Relaxed point defects in MoP4Si2 (R3m)

Each is one defect in a periodic cell, named by the atoms that it adds and removes. Nearby atoms may have rearranged, and its site needn't be the most stable one. Unless it was free, the lattice is the bulk crystal's, which may come from another functional.

One P vacancy (Mo9P35Si18, charge -1), relaxed in r2SCAN+rVV10:
62
Lattice="-10.367 0 0 -5.1835 8.978 0 -1.7278 -0.9976 -12.5858" pbc="T T T"
Mo -10.34 1.978 -12.583
Mo -6.9 1.989 -12.577
Mo -5.179 4.979 -12.578
Mo -13.765 7.939 -12.546
P -12.079 0.987 -11.176
P -5.167 0.996 -11.164
P -13.814 3.976 -11.167
P -10.384 3.982 -11.168
P -6.929 3.997 -11.168
P -8.644 7.002 -11.183
P -8.614 0.975 -11.146
P -11.973 6.912 -11.144
P -15.528 6.967 -11.145
Si -12.071 0.994 -8.955
Si -8.954 7.108 -8.956
Si -8.612 0.98 -8.913
Si -5.209 1.053 -8.925
Si -13.879 3.993 -8.928
Si -7.024 4.053 -8.944
Si -10.604 4.205 -8.94
Si -11.509 6.673 -8.931
Si -15.532 6.969 -8.911
P -6.831 -0.131 -8.003
P -3.455 0.086 -7.95
P -8.775 3.086 -7.992
P -5.286 3.057 -7.953
P -13.671 5.982 -7.996
P -7.079 6.054 -7.993
P -10.354 -0.006 -7.931
P -12.162 2.961 -7.95
P -3.471 4.003 -4.658
P -12.093 6.986 -4.651
P -8.637 1.004 -4.631
P -5.19 1.005 -4.645
P -1.731 1.011 -4.64
P -10.379 3.999 -4.643
P -6.915 3.985 -4.634
P -8.647 6.986 -4.643
P -5.179 6.988 -4.642
Si -10.368 2.001 -3.633
Si -6.909 1.993 -3.618
Si -3.464 2.011 -3.645
Si -12.11 4.991 -3.641
Si -8.644 4.987 -3.642
Si -5.19 4.993 -3.632
Si -13.816 7.981 -3.632
Si -10.371 7.987 -3.638
Si -6.91 7.986 -3.648
P -10.351 1.989 -1.408
P -6.888 1.955 -1.391
P -3.453 2.01 -1.428
P -12.106 4.978 -1.422
P -8.625 4.964 -1.427
P -5.186 4.985 -1.409
P -13.779 7.97 -1.401
P -10.342 7.964 -1.421
P -6.888 7.976 -1.429
Mo -3.429 0.002 -0.036
Mo -12.088 2.985 -0.01
Mo -10.349 5.957 -0.035
Mo -6.923 5.985 -0.006
Mo -15.52 8.96 -0.004

One Si vacancy (Mo9P36Si17, charge -4), loosely relaxed in r2SCAN+rVV10:
62
Lattice="-10.367 0 0 -5.1835 8.978 0 -1.7278 -0.9976 -12.5858" pbc="T T T"
Mo -8.639 -0.99 -12.569
Mo -10.348 1.981 -12.561
Mo -6.92 1.995 -12.573
Mo -8.629 5.04 -12.582
P -12.105 0.977 -11.192
P -8.633 0.995 -11.163
P -5.177 0.983 -11.198
P -13.822 3.989 -11.193
P -10.354 4.009 -11.196
P -6.916 4.006 -11.2
P -15.564 6.983 -11.193
P -12.077 6.987 -11.197
P -8.637 6.983 -11.148
Si -12.107 0.999 -8.978
Si -8.648 1.004 -8.958
Si -5.179 1.002 -8.984
Si -13.821 4.002 -8.981
Si -10.374 4.01 -8.982
Si -6.915 4.012 -8.986
Si -15.559 6.986 -8.974
Si -12.095 6.981 -8.982
Si -8.644 6.995 -8.931
P -10.38 0.005 -7.952
P -6.91 0.003 -7.968
P -12.096 2.998 -7.965
P -8.643 3.01 -7.969
P -5.189 3.003 -7.977
P -13.824 5.993 -7.96
P -3.462 0.021 -7.924
P -10.38 5.99 -7.93
P -6.91 5.99 -7.932
P -5.232 7.02 -4.681
P -8.675 0.998 -4.604
P -5.181 1.001 -4.594
P -3.456 3.948 -4.608
P -10.346 3.977 -4.573
P -6.923 4.03 -4.602
P -12.069 7.005 -4.611
P -8.41 7.148 -4.377
P -1.749 0.659 -4.314
Si -10.486 1.937 -3.662
Si -3.365 1.935 -3.658
Si -6.93 2.012 -3.655
Si -12.095 4.987 -3.683
Si -8.649 5.117 -3.662
Si -5.157 5.093 -3.71
Si -13.897 7.917 -3.706
Si -10.285 7.934 -3.663
P -12.097 4.99 -1.451
P -5.197 5 -1.451
P -6.915 7.987 -1.547
P -10.349 1.98 -1.42
P -6.916 1.998 -1.421
P -3.472 1.983 -1.423
P -8.619 4.981 -1.418
P -13.836 7.993 -1.449
P -10.363 7.999 -1.427
Mo -12.095 2.998 -0.013
Mo -13.817 5.984 -0.015
Mo -10.374 5.983 -0.011
Mo -5.227 8.944 -0.001
Mo -8.592 8.95 -0.005

One Si vacancy (Mo9P36Si17, charge -2), loosely relaxed in r2SCAN+rVV10:
62
Lattice="-10.367 0 0 -5.1835 8.978 0 -1.7278 -0.9976 -12.5858" pbc="T T T"
Mo -8.637 -0.972 -12.58
Mo -12.096 -0.948 -12.579
Mo -15.542 5.001 -12.563
Mo -12.095 5.008 -12.567
Mo -8.624 5.116 -12.483
P -12.052 1.049 -11.203
P -5.204 1.03 -11.222
P -12.096 7.004 -11.157
P -8.636 1.016 -11.146
P -13.814 3.987 -11.141
P -10.353 4.018 -11.136
P -6.9 4.01 -11.114
P -15.548 7.001 -11.141
P -8.637 7.236 -11.01
Si -12.223 0.832 -8.991
Si -5.102 0.757 -9.024
Si -8.668 0.974 -8.913
Si -13.806 3.901 -8.912
Si -10.359 4.036 -8.896
Si -6.849 3.972 -8.86
Si -15.592 6.871 -8.889
Si -12.051 6.887 -8.916
P -8.708 8.036 -8.839
P -10.225 6.055 -8.065
P -10.418 -0.063 -7.976
P -6.913 -0.061 -7.98
P -5.122 2.783 -7.985
P -12.082 2.865 -7.998
P -13.804 5.915 -7.968
P -8.63 2.975 -7.943
P -6.93 5.937 -7.926
P -8.657 1.036 -4.636
P -5.194 1.036 -4.642
P -1.75 1.049 -4.621
P -10.367 4.056 -4.613
P -6.925 4.052 -4.622
P -3.488 4.052 -4.609
P -12.117 7.035 -4.638
P -8.652 7.041 -4.633
P -5.201 7.037 -4.628
Si -10.376 2.048 -3.631
Si -6.924 2.04 -3.643
Si -3.479 2.047 -3.622
Si -12.11 5.044 -3.624
Si -8.639 5.056 -3.595
Si -5.21 5.054 -3.592
Si -13.839 8.024 -3.608
Si -10.386 8.023 -3.62
Si -6.925 8.031 -3.61
P -10.34 2.037 -1.416
P -6.901 2.014 -1.427
P -3.472 2.037 -1.411
P -12.093 5.028 -1.408
P -8.588 5.074 -1.362
P -5.225 5.066 -1.361
P -13.823 7.996 -1.388
P -10.376 7.994 -1.402
P -6.903 8.037 -1.387
Mo -3.449 0.035 -0.01
Mo -12.083 3.028 -0.022
Mo -8.595 3.032 -0.017
Mo -5.208 3.036 -0.004

One Si vacancy (Mo9P36Si17, charge -1, atomic moments summing to 0.5 μB), loosely relaxed in r2SCAN+rVV10:
62
Lattice="-10.367 0 0 -5.1835 8.978 0 -1.7278 -0.9976 -12.5858" pbc="T T T"
Mo -8.636 -0.976 -12.576
Mo -6.941 2.038 -12.583
Mo -15.545 4.995 -12.569
Mo -12.095 5.004 -12.569
Mo -8.635 5.124 -12.474
P -8.637 1.01 -11.152
P -5.208 1.044 -11.228
P -12.036 1.066 -11.234
P -15.561 6.993 -11.168
P -12.098 6.991 -11.153
P -13.815 3.987 -11.15
P -10.358 4.014 -11.135
P -6.906 4.02 -11.125
P -8.642 7.284 -11.007
Si -5.135 0.792 -9.03
Si -12.149 0.871 -9.033
Si -8.641 0.949 -8.922
Si -13.812 3.909 -8.923
Si -6.869 3.91 -8.888
Si -10.38 3.998 -8.891
Si -15.58 6.9 -8.937
Si -12.033 6.86 -8.909
P -8.631 8.257 -8.811
P -10.399 -0.064 -7.975
P -6.896 -0.085 -7.97
P -12.112 2.848 -7.978
P -5.118 2.799 -7.96
P -13.825 5.917 -7.951
P -10.3 5.943 -7.959
P -8.64 2.943 -7.936
P -6.823 5.863 -7.816
P -5.195 1.033 -4.651
P -8.66 1.034 -4.64
P -1.754 1.045 -4.629
P -6.926 4.048 -4.616
P -3.493 4.05 -4.608
P -10.372 4.053 -4.623
P -12.121 7.034 -4.64
P -8.654 7.044 -4.641
P -5.209 7.036 -4.61
Si -6.925 2.034 -3.652
Si -10.381 2.049 -3.641
Si -3.482 2.043 -3.629
Si -12.112 5.041 -3.634
Si -5.213 5.049 -3.588
Si -8.646 5.057 -3.606
Si -13.84 8.026 -3.612
Si -10.389 8.022 -3.628
Si -6.937 8.035 -3.607
P -10.341 2.043 -1.426
P -6.894 2.006 -1.435
P -3.476 2.036 -1.414
P -12.093 5.026 -1.418
P -8.589 5.08 -1.372
P -5.235 5.066 -1.36
P -13.824 7.997 -1.393
P -10.374 7.995 -1.406
P -6.918 8.045 -1.383
Mo -3.456 0.043 0.001
Mo -10.375 0.059 0
Mo -12.083 3.035 -0.027
Mo -8.584 3.037 -0.027

One Mo vacancy (Mo8P36Si18, charge -4), loosely relaxed in r2SCAN+rVV10:
62
Lattice="-10.367 0 0 -5.1835 8.978 0 -1.7278 -0.9976 -12.5858" pbc="T T T"
Mo -13.815 2.033 -12.575
Mo -8.742 4.925 -12.577
Mo -10.391 7.954 -12.577
P -8.616 6.931 -11.28
P -15.646 7.012 -11.264
P -12.053 0.966 -11.231
P -8.671 0.966 -11.226
P -5.182 0.991 -11.185
P -6.901 4.019 -11.225
P -13.784 3.984 -11.123
P -10.41 3.988 -11.136
P -12.092 6.961 -11.149
Si -15.489 6.965 -9.065
Si -8.633 6.974 -9.063
Si -8.655 0.99 -9.01
Si -5.168 1 -8.983
Si -12.068 1.071 -9.035
Si -6.901 4.015 -9.012
Si -13.783 4.021 -8.9
Si -10.395 4.009 -8.921
Si -12.1 6.965 -8.925
P -10.374 -0.01 -8.013
P -6.913 0.019 -7.98
P -3.42 -0.001 -8.035
P -8.624 2.994 -8.009
P -5.187 3.001 -7.978
P -6.889 6.012 -8.023
P -12.085 3.005 -7.854
P -13.824 6.006 -7.866
P -10.338 6.011 -7.931
P -10.386 3.976 -4.725
P -12.14 7.004 -4.665
P -8.659 7.003 -4.737
P -8.692 1.001 -4.557
P -5.208 1.019 -4.608
P -1.73 0.987 -4.564
P -6.926 3.996 -4.599
P -3.495 3.994 -4.604
P -5.227 7.007 -4.579
Si -12.084 4.994 -3.68
Si -8.696 5.02 -3.694
Si -10.376 7.961 -3.673
Si -6.949 1.995 -3.591
Si -3.46 1.993 -3.6
Si -5.208 5.013 -3.583
Si -10.398 2.057 -3.527
Si -13.847 7.971 -3.548
Si -6.991 7.951 -3.531
P -12.051 4.948 -1.457
P -8.677 4.998 -1.478
P -10.328 7.958 -1.45
P -6.936 1.973 -1.385
P -3.442 1.985 -1.391
P -5.183 5.013 -1.372
P -10.379 1.921 -1.332
P -13.783 7.912 -1.335
P -6.8 8.008 -1.342
Mo -5.182 2.982 -0.007
Mo -8.662 3.077 -0.01
Mo -13.716 5.914 -0.019
Mo -10.361 5.969 -0.007
Mo -12.028 8.918 -0.026

One Mo vacancy (Mo8P36Si18, charge -3, atomic moments summing to 0.6 μB), relaxed in r2SCAN+rVV10:
62
Lattice="-10.367 0 0 -5.1835 8.978 0 -1.7278 -0.9976 -12.5858" pbc="T T T"
Mo -13.815 2.024 -12.584
P -15.582 6.941 -11.28
P -8.56 6.934 -11.285
P -12.063 0.974 -11.217
P -8.656 0.976 -11.202
P -5.178 0.988 -11.181
P -6.904 4.007 -11.214
P -12.065 6.977 -11.177
P -13.768 3.955 -11.124
P -10.412 3.982 -11.119
Si -15.552 6.996 -9.058
Si -8.645 6.981 -9.068
Si -8.654 1.003 -8.987
Si -5.171 1.007 -8.974
Si -12.086 1.092 -9.022
Si -6.909 4.012 -8.999
Si -12.093 6.99 -8.955
Si -13.792 4.012 -8.906
Si -10.404 4.014 -8.905
P -10.39 0.009 -8.01
P -6.914 0.023 -7.974
P -3.427 0.001 -8.029
P -8.633 3.004 -7.986
P -5.192 3.006 -7.968
P -6.914 6.013 -8.01
P -13.842 6.029 -7.949
P -10.354 6.026 -7.939
P -12.098 3.021 -7.834
P -10.381 3.979 -4.728
P -8.659 7.003 -4.702
P -8.687 0.992 -4.568
P -5.207 1.012 -4.617
P -1.723 0.985 -4.563
P -6.923 3.996 -4.607
P -3.49 3.995 -4.614
P -12.138 7.01 -4.644
P -5.212 6.998 -4.592
Si -12.083 4.991 -3.683
Si -8.691 5.008 -3.692
Si -10.379 7.969 -3.653
Si -6.946 1.994 -3.607
Si -3.462 1.993 -3.617
Si -5.204 5.007 -3.589
Si -10.386 2.055 -3.546
Si -6.964 7.949 -3.547
Si -13.852 7.972 -3.539
P -12.047 4.945 -1.464
P -8.683 4.985 -1.476
P -6.928 1.979 -1.397
P -3.452 1.991 -1.41
P -5.181 5.004 -1.373
P -10.335 7.967 -1.429
P -10.352 1.964 -1.345
P -13.844 7.92 -1.318
P -6.822 7.932 -1.344
Mo -5.182 2.977 -0.001
Mo -8.648 3.07 -0.006
Mo -13.715 5.884 -0.002
Mo -7.017 5.894 0
Mo -10.358 5.957 -0.006
Mo -12.048 8.947 -0.016
Mo -8.626 8.972 -0.006

One Mo vacancy (Mo8P36Si18, charge -5, atomic moments summing to 0.8 μB), loosely relaxed in r2SCAN+rVV10:
62
Lattice="-10.367 0 0 -5.1835 8.978 0 -1.7278 -0.9976 -12.5858" pbc="T T T"
Mo -13.811 2.046 -12.581
P -15.613 7.012 -11.259
P -8.559 7.001 -11.29
P -12.074 0.917 -11.244
P -8.667 0.968 -11.229
P -5.166 0.98 -11.202
P -6.905 4.021 -11.233
P -13.788 3.988 -11.127
P -10.401 3.996 -11.143
P -12.089 6.956 -11.137
Si -12.078 1.066 -9.054
Si -15.492 6.966 -9.064
Si -8.654 6.971 -9.084
Si -8.653 0.991 -9.017
Si -5.164 0.996 -8.999
Si -6.903 4.019 -9.023
Si -13.784 4.024 -8.907
Si -10.397 4.016 -8.929
Si -12.1 6.954 -8.918
P -10.378 -0.004 -8.021
P -6.911 0.018 -7.989
P -3.425 -0.005 -8.034
P -8.626 2.997 -8.017
P -5.19 2.999 -7.991
P -6.901 6.015 -8.034
P -12.087 3 -7.865
P -13.832 6.003 -7.857
P -10.339 6.007 -7.914
P -10.38 3.967 -4.708
P -12.138 7 -4.705
P -8.654 6.993 -4.735
P -8.687 0.994 -4.551
P -5.208 1.017 -4.601
P -1.727 0.988 -4.564
P -6.923 3.992 -4.582
P -3.491 3.992 -4.596
P -5.215 7.007 -4.569
Si -12.079 5.005 -3.682
Si -8.694 5.017 -3.675
Si -10.383 7.946 -3.683
Si -6.95 1.989 -3.575
Si -3.458 1.988 -3.591
Si -5.204 5.015 -3.572
Si -10.392 2.045 -3.509
Si -13.819 7.959 -3.533
Si -6.987 7.95 -3.532
P -12.061 4.971 -1.46
P -8.673 4.998 -1.46
P -10.348 7.951 -1.463
P -6.943 1.971 -1.369
P -3.435 1.979 -1.386
P -5.184 5.018 -1.363
P -10.377 1.882 -1.316
P -13.848 7.97 -1.329
P -6.821 8.02 -1.346
Mo -5.177 2.98 -0.005
Mo -8.663 3.07 -0.004
Mo -13.717 5.931 -0.009
Mo -7.005 5.948 0
Mo -10.367 5.978 -0.005
Mo -12.016 8.91 -0.014
Mo -8.683 8.934 -0.003

One interstitial P atom (Mo9P37Si18, charge -1), loosely relaxed in r2SCAN+rVV10:
64
Lattice="-10.367 0 0 -5.1835 8.978 0 -1.7278 -0.9976 -12.5858" pbc="T T T"
Mo -8.64 -0.994 -12.562
Mo -10.385 1.987 -12.554
Mo -6.912 7.98 -12.574
P -12.121 0.989 -11.155
P -8.626 1.008 -11.167
P -5.192 0.982 -11.205
P -13.826 3.978 -11.181
P -10.365 3.999 -11.155
P -6.909 3.954 -11.231
P -15.53 6.972 -11.213
P -12.076 6.975 -11.18
P -8.665 6.989 -11.188
Si -5.128 0.971 -8.978
Si -6.861 3.858 -9.035
Si -13.798 3.98 -8.958
Si -12.024 6.944 -8.955
Si -15.397 7.017 -9.018
Si -12.102 0.983 -8.928
Si -8.614 1.001 -8.948
Si -10.344 4.021 -8.922
Si -8.624 6.983 -8.949
P -6.797 5.928 -8.271
P -10.345 -0.01 -7.954
P -6.874 -0.015 -7.984
P -5.15 2.954 -7.961
P -13.763 5.977 -7.953
P -3.438 -0.033 -7.89
P -12.073 2.99 -7.94
P -8.604 3 -7.944
P -10.301 5.997 -7.863
P -7.599 6.392 -6.319
P -5.329 7.007 -4.761
P -1.794 1.033 -4.655
P -10.436 4.009 -4.654
P -7.012 4.045 -4.705
P -3.529 4.029 -4.663
P -8.691 1.004 -4.619
P -5.274 1.044 -4.632
P -12.191 7.011 -4.65
P -8.795 7.051 -4.411
Si -10.419 2.011 -3.65
Si -3.525 2.033 -3.663
Si -12.163 5.013 -3.658
Si -5.271 5.037 -3.694
Si -6.981 2.067 -3.623
Si -8.721 4.981 -3.617
Si -13.944 7.954 -3.64
Si -6.966 8.029 -3.635
Si -10.56 8.067 -3.582
P -5.204 4.996 -1.461
P -10.374 1.991 -1.418
P -6.952 1.984 -1.401
P -3.465 1.996 -1.448
P -12.102 4.984 -1.437
P -8.651 4.954 -1.403
P -13.813 7.996 -1.41
P -10.411 7.979 -1.385
P -6.893 7.988 -1.422
Mo -5.193 2.979 -0.041
Mo -1.735 2.984 -0.016
Mo -10.371 5.97 -0.004
Mo -6.919 5.984 -0.016
Mo -3.454 5.975 -0.021
Mo -8.642 8.973 -0.039

One interstitial P atom (Mo9P37Si18, charge -3), relaxed in r2SCAN+rVV10:
64
Lattice="-10.367 0 0 -5.1835 8.978 0 -1.7278 -0.9976 -12.5858" pbc="T T T"
Mo -3.457 1.995 -12.584
Mo -5.223 4.991 -12.557
Mo -17.222 7.929 -12.558
Mo -8.675 -0.924 -12.51
Mo -6.892 1.919 -12.547
Mo -10.221 2.004 -12.543
Mo -8.65 4.953 -12.523
Mo -11.858 4.747 -12.442
Mo -10.292 7.961 -12.446
P -12.043 1.004 -11.219
P -6.918 3.941 -11.157
P -13.801 4.011 -11.202
P -12.097 6.869 -11.166
P -8.583 1.007 -11.074
P -5.127 1.001 -11.133
P -15.523 6.953 -11.133
P -8.563 6.955 -11.114
P -10.206 3.89 -11.006
Si -12.047 0.995 -8.992
Si -13.795 3.975 -8.99
Si -12.083 6.938 -8.955
Si -8.596 1.013 -8.854
Si -5.146 1.005 -8.929
Si -6.882 3.959 -8.938
Si -15.519 6.956 -8.927
Si -8.589 6.96 -8.906
Si -10.28 3.941 -8.808
P -3.401 0.01 -7.954
P -10.352 -0.015 -7.925
P -6.858 -0.041 -7.931
P -12.09 2.964 -7.933
P -5.14 3.002 -7.934
P -13.804 5.944 -7.927
P -6.859 5.942 -7.911
P -10.344 5.986 -7.91
P -8.545 2.977 -7.777
P -8.484 6.919 -5.425
P -5.233 1.229 -4.897
P -12.338 6.909 -4.879
Si -10.382 7.982 -4.709
P -8.701 1.032 -4.593
P -1.769 1.002 -4.578
P -10.414 4.031 -4.589
P -6.979 4.068 -4.598
P -3.489 4.036 -4.519
P -5.325 7.026 -4.486
Si -6.936 2.039 -3.669
Si -8.738 5.273 -3.714
Si -3.52 1.977 -3.627
Si -5.252 5.01 -3.568
Si -12.097 5.074 -3.574
Si -7.255 7.941 -3.628
Si -13.873 7.997 -3.631
Si -10.416 2.033 -3.548
P -9.467 7.413 -2.859
P -3.447 1.904 -1.385
P -6.856 1.968 -1.427
P -8.54 4.916 -1.437
P -13.757 7.961 -1.402
P -10.303 2.003 -1.329
P -5.216 4.951 -1.343
P -12.016 5.085 -1.325
P -6.884 7.983 -1.348
P -10.39 7.831 -1.026

One interstitial P atom (Mo9P37Si18, charge +2, atomic moments summing to 0.5 μB), loosely relaxed in r2SCAN+rVV10:
64
Lattice="-10.367 0 0 -5.1835 8.978 0 -1.7278 -0.9976 -12.5858" pbc="T T T"
Mo -12.096 5.015 -12.583
Mo -13.782 7.975 -12.579
P -12.083 1.003 -11.166
P -8.604 0.989 -11.176
P -5.16 1.007 -11.194
P -13.814 3.999 -11.177
P -10.34 3.982 -11.239
P -6.881 3.997 -11.168
P -15.545 6.986 -11.192
P -8.609 6.996 -11.202
P -12.048 6.978 -11.144
Si -10.378 3.857 -9.059
Si -8.627 0.958 -8.962
Si -5.175 0.998 -8.969
Si -13.83 3.984 -8.957
Si -15.546 6.987 -8.963
Si -8.57 7.018 -8.995
Si -12.091 0.978 -8.938
Si -6.899 3.978 -8.947
Si -12.189 7.022 -8.916
P -10.36 5.9 -8.141
P -12.098 2.985 -7.95
P -8.647 2.961 -7.981
P -10.358 -0.011 -7.939
P -6.893 0.015 -7.918
P -3.465 -0.009 -7.932
P -5.178 2.981 -7.935
P -13.856 5.966 -7.918
P -6.905 5.981 -7.95
P -9.34 5.217 -6.289
P -8.618 1.056 -4.698
P -5.175 1.069 -4.667
P -1.739 1.073 -4.709
P -3.461 4.041 -4.682
P -5.177 7.048 -4.676
P -12.103 7.075 -4.695
P -6.927 4.055 -4.618
P -10.342 4.156 -4.544
P -8.624 7.06 -4.534
Si -10.355 2.012 -3.713
Si -12.175 5.116 -3.652
Si -5.168 5.056 -3.666
Si -13.829 8.05 -3.661
Si -6.907 2.037 -3.646
Si -3.449 2.057 -3.645
Si -10.399 8.069 -3.64
Si -6.853 8.086 -3.642
Si -8.557 5.078 -3.493
P -10.349 2.048 -1.475
P -6.885 1.988 -1.422
P -3.434 2.011 -1.422
P -12.067 5.01 -1.434
P -5.156 4.997 -1.448
P -13.792 8 -1.425
P -10.352 7.992 -1.427
P -6.885 8.009 -1.428
P -8.619 4.991 -1.332
Mo -10.348 0.044 -0.031
Mo -12.054 3.008 -0.019
Mo -8.622 2.952 -0.007
Mo -5.167 3.013 -0.013
Mo -13.807 5.984 -0.016
Mo -6.849 6.001 -0.013
Mo -8.621 8.976 -0.012

One interstitial Si atom (Mo9P36Si19, charge +4), relaxed in r2SCAN+rVV10:
64
Lattice="-10.367 0 0 -5.1835 8.978 0 -1.7278 -0.9976 -12.5858" pbc="T T T"
Mo -10.356 1.966 -12.574
Mo -6.903 1.982 -12.58
Mo -5.183 4.985 -12.578
Mo -13.823 7.974 -12.575
Mo -12.086 4.972 -12.546
P -12.085 0.946 -11.177
P -5.172 0.985 -11.163
P -13.825 3.966 -11.151
P -10.338 3.975 -11.168
P -6.901 3.982 -11.155
P -15.573 6.989 -11.175
P -12.071 6.988 -11.173
P -8.592 6.989 -11.218
P -8.621 0.986 -11.137
Si -10.362 3.845 -8.964
Si -12.204 7.056 -8.973
Si -8.515 7.06 -8.997
Si -12.082 0.976 -8.93
Si -8.644 0.993 -8.899
Si -5.18 1.008 -8.93
Si -13.833 3.981 -8.933
Si -6.91 3.99 -8.926
Si -15.557 6.996 -8.928
P -10.357 5.983 -8.232
P -10.367 -0.005 -7.898
P -6.9 0.008 -7.898
P -3.458 0.006 -7.91
P -12.108 2.977 -7.921
P -8.626 2.991 -7.889
P -5.187 2.995 -7.913
P -13.833 5.98 -7.93
P -6.91 5.986 -7.911
Si -10.375 5.995 -5.944
P -8.626 1.027 -4.729
P -5.208 1.026 -4.657
P -1.776 1.031 -4.749
P -6.938 4.009 -4.655
P -3.484 4.006 -4.66
P -5.198 6.963 -4.729
P -10.397 4.076 -4.53
P -12.049 6.959 -4.546
P -8.727 6.97 -4.533
Si -10.385 1.904 -3.715
Si -13.933 8.048 -3.704
Si -6.837 8.046 -3.719
Si -6.933 2.016 -3.629
Si -3.471 2.009 -3.642
Si -5.208 5 -3.633
Si -12.195 4.962 -3.53
Si -8.595 4.964 -3.528
Si -10.392 8.085 -3.535
P -10.353 2.055 -1.465
P -13.751 7.936 -1.455
P -6.959 7.934 -1.472
P -6.904 1.985 -1.408
P -3.454 1.995 -1.419
P -5.172 4.972 -1.415
P -12.086 4.978 -1.343
P -8.638 4.971 -1.345
P -10.364 7.969 -1.348
Mo -15.532 8.967 -0.099
Mo -12.075 2.961 0.001
Mo -6.884 5.973 -0.004
Mo -8.615 8.975 -0.013

One interstitial Si atom (Mo9P36Si19, charge +3, atomic moments summing to 0.6 μB), relaxed in r2SCAN+rVV10:
64
Lattice="-10.367 0 0 -5.1835 8.978 0 -1.7278 -0.9976 -12.5858" pbc="T T T"
Mo -10.357 1.966 -12.577
Mo -6.904 1.983 -12.579
Mo -3.443 1.974 -12.581
Mo -12.09 4.973 -12.56
Mo -5.182 4.981 -12.575
Mo -13.822 7.975 -12.575
P -12.088 0.968 -11.166
P -5.173 0.986 -11.165
P -13.823 3.971 -11.156
P -10.344 3.975 -11.181
P -6.902 3.981 -11.157
P -15.561 6.983 -11.163
P -12.077 6.983 -11.182
P -8.61 6.985 -11.209
P -8.624 0.986 -11.142
Si -10.361 3.849 -8.979
Si -12.196 7.049 -8.982
Si -8.515 7.056 -8.996
Si -12.08 0.984 -8.928
Si -8.64 0.991 -8.908
Si -5.178 1.006 -8.941
Si -13.827 3.984 -8.938
Si -6.908 3.99 -8.933
Si -15.548 6.993 -8.926
P -10.351 5.98 -8.245
P -10.363 -0.004 -7.902
P -6.896 0.006 -7.908
P -3.456 0.009 -7.915
P -12.103 2.984 -7.919
P -8.627 2.989 -7.9
P -5.184 2.994 -7.923
P -13.823 5.979 -7.924
P -6.904 5.984 -7.912
Si -10.38 5.994 -5.945
P -8.638 1.021 -4.696
P -5.206 1.021 -4.653
P -1.764 1.022 -4.719
P -3.484 4.002 -4.66
P -5.2 6.97 -4.699
P -10.392 4.049 -4.551
P -6.928 4.002 -4.648
P -12.093 6.982 -4.578
P -8.703 6.976 -4.556
Si -10.382 1.923 -3.679
Si -13.928 8.04 -3.663
Si -6.851 8.032 -3.685
Si -6.93 2.009 -3.628
Si -3.469 2.006 -3.642
Si -12.183 4.975 -3.562
Si -8.6 4.966 -3.555
Si -5.203 4.996 -3.632
Si -10.4 8.062 -3.563
P -6.927 7.957 -1.451
P -10.36 2.024 -1.444
P -6.904 1.984 -1.409
P -3.452 1.995 -1.419
P -12.093 4.98 -1.368
P -8.636 4.972 -1.364
P -5.171 4.974 -1.414
P -13.786 7.955 -1.429
P -10.368 7.971 -1.37
Mo -10.354 -0.004 -0.047
Mo -6.886 5.975 -0.004
Mo -8.621 8.975 -0.009

P in place of one Mo atom (Mo8P37Si18, charge +1, atomic moments summing to 1.6 μB), loosely relaxed in r2SCAN+rVV10:
63
Lattice="-10.367 0 0 -5.1835 8.978 0 -1.7278 -0.9976 -12.5858" pbc="T T T"
Mo -10.333 2.034 -12.572
Mo -6.905 1.97 -12.577
Mo -8.668 4.909 -12.581
Mo -12.104 4.983 -12.575
Mo -13.757 7.964 -12.555
Mo -10.439 7.95 -12.562
Mo -13.842 2.047 -12.546
Mo -5.147 4.911 -12.547
P -8.688 6.932 -11.283
P -12.077 1.08 -11.218
P -15.457 6.921 -11.189
P -8.624 0.992 -11.143
P -5.187 0.988 -11.144
P -13.804 3.989 -11.103
P -10.373 3.983 -11.134
P -6.909 3.951 -11.146
P -12.1 6.962 -11.112
Si -12.069 1.014 -8.981
Si -15.518 6.98 -8.964
Si -8.584 7 -9.027
Si -8.625 0.997 -8.915
Si -5.172 0.998 -8.923
Si -13.801 4.003 -8.879
Si -10.354 3.99 -8.909
Si -6.897 3.984 -8.922
Si -12.087 6.975 -8.89
P -10.365 -0.005 -7.957
P -3.42 -0.006 -7.986
P -10.304 6.009 -7.975
P -6.892 6 -7.974
P -6.896 0.002 -7.915
P -12.072 2.988 -7.906
P -8.625 2.992 -7.919
P -5.173 2.989 -7.916
P -13.818 5.996 -7.88
P -10.384 3.975 -4.659
P -12.13 6.981 -4.654
P -8.663 6.97 -4.69
P -8.659 0.986 -4.624
P -5.196 0.999 -4.634
P -1.744 0.991 -4.637
P -6.923 3.979 -4.633
P -3.476 3.975 -4.631
P -5.2 6.97 -4.638
Si -12.108 4.982 -3.665
Si -8.659 4.984 -3.667
Si -10.384 7.965 -3.676
Si -6.945 7.959 -3.671
Si -10.385 1.988 -3.638
Si -6.927 1.984 -3.632
Si -3.466 1.982 -3.624
Si -5.199 4.979 -3.632
Si -13.849 7.97 -3.628
P -10.379 7.949 -1.453
P -10.376 2.028 -1.38
P -6.903 1.981 -1.406
P -3.452 1.983 -1.393
P -12.088 4.983 -1.438
P -8.658 4.978 -1.44
P -5.175 4.956 -1.405
P -13.81 7.944 -1.367
P -6.983 7.925 -1.422
P -10.421 -0.029 -0.553
